Relaxed structures: Fm-3m CaF2(110) on P21/c Ba2TiO4(10-1)

4 cells of CaF2(110) on 1 of Ba2TiO4(10-1), with [1-10] along [010]; the film is strained by −0.3% and −3.3% in the plane and +1.5% along its normal. The learned potential PET-MAD placed the film on the substrate, for up to three pairs of terminations. DFT then relaxed up to 6 Å on each side of the interface, with the rest of the substrate held and the rest of the film rigid, and the same atoms of each slab alone.

The strained slab of Fm-3m CaF2(110) alone (40 Ca and 80 F atoms), relaxed in r2SCAN+rVV10:
120
Lattice="7.6536 0 0 0 10.497 0 0 0 30.72" pbc="T T F"
F 1.582 1.115 6.606
F 5.409 1.115 6.605
F 1.581 3.82 6.604
F 5.409 3.819 6.604
F 1.582 6.363 6.605
F 5.408 6.364 6.605
F 1.582 9.068 6.604
F 5.409 9.068 6.604
Ca 3.495 5.091 6.759
Ca 7.322 5.091 6.759
Ca 3.495 10.34 6.759
Ca 7.322 10.34 6.759
Ca 1.581 2.468 8.491
Ca 5.408 2.468 8.49
Ca 1.581 7.716 8.49
Ca 5.408 7.716 8.49
F 3.495 1.154 8.578
F 7.322 1.154 8.578
F 3.495 3.781 8.578
F 7.322 3.781 8.578
F 3.495 6.403 8.578
F 7.322 6.403 8.578
F 3.495 9.03 8.577
F 7.322 9.03 8.577
F 1.581 1.165 10.491
F 5.408 1.164 10.491
F 1.581 3.773 10.491
F 5.408 3.773 10.491
Ca 3.495 5.093 10.52
Ca 7.321 5.093 10.52
F 1.581 6.413 10.491
F 5.408 6.413 10.491
F 1.581 9.021 10.49
F 5.408 9.022 10.49
Ca 3.495 10.341 10.52
Ca 7.321 10.341 10.52
F 3.494 1.151 12.439
F 7.321 1.151 12.439
Ca 1.581 2.469 12.439
Ca 5.407 2.469 12.439
F 3.494 3.787 12.439
F 7.321 3.787 12.439
F 3.494 6.399 12.439
F 7.321 6.399 12.439
Ca 1.581 7.718 12.439
Ca 5.407 7.718 12.439
F 3.494 9.036 12.439
F 7.321 9.036 12.439
F 1.58 1.163 14.387
F 5.407 1.163 14.387
F 1.581 3.775 14.387
F 5.408 3.775 14.387
Ca 3.494 5.093 14.387
Ca 7.321 5.093 14.387
F 1.58 6.411 14.387
F 5.407 6.411 14.387
F 1.581 9.023 14.387
F 5.408 9.023 14.387
Ca 3.494 10.342 14.387
Ca 7.321 10.342 14.387
F 3.494 1.151 16.334
F 7.321 1.151 16.334
Ca 1.581 2.469 16.334
Ca 5.407 2.469 16.334
F 3.494 3.787 16.334
F 7.321 3.787 16.334
F 3.494 6.399 16.334
F 7.321 6.399 16.334
Ca 1.581 7.718 16.334
Ca 5.407 7.718 16.334
F 3.494 9.036 16.334
F 7.321 9.036 16.334
F 1.58 1.163 18.282
F 5.407 1.163 18.282
F 1.581 3.775 18.282
F 5.408 3.775 18.282
Ca 3.494 5.093 18.282
Ca 7.321 5.093 18.282
F 1.58 6.411 18.282
F 5.407 6.411 18.282
F 1.581 9.023 18.282
F 5.408 9.023 18.282
Ca 3.494 10.342 18.282
Ca 7.321 10.342 18.282
F 3.495 1.147 20.239
F 7.322 1.147 20.239
Ca 1.581 2.468 20.21
Ca 5.408 2.468 20.21
F 3.495 3.789 20.238
F 7.322 3.789 20.238
F 3.495 6.395 20.239
F 7.322 6.395 20.239
Ca 1.581 7.717 20.21
Ca 5.408 7.717 20.21
F 3.495 9.037 20.238
F 7.322 9.037 20.238
F 1.581 1.157 22.155
F 5.408 1.157 22.155
F 1.582 3.779 22.155
F 5.409 3.779 22.155
Ca 3.495 5.092 22.245
Ca 7.321 5.092 22.245
F 1.581 6.405 22.155
F 5.408 6.405 22.155
F 1.582 9.027 22.155
F 5.409 9.027 22.155
Ca 3.495 10.34 22.245
Ca 7.321 10.34 22.245
Ca 1.583 2.466 23.968
Ca 5.41 2.466 23.968
Ca 1.583 7.715 23.968
Ca 5.41 7.715 23.968
F 3.497 1.196 24.145
F 7.324 1.196 24.145
F 3.497 3.734 24.137
F 7.324 3.734 24.137
F 3.497 6.445 24.145
F 7.324 6.445 24.145
F 3.497 8.983 24.137
F 7.324 8.983 24.137
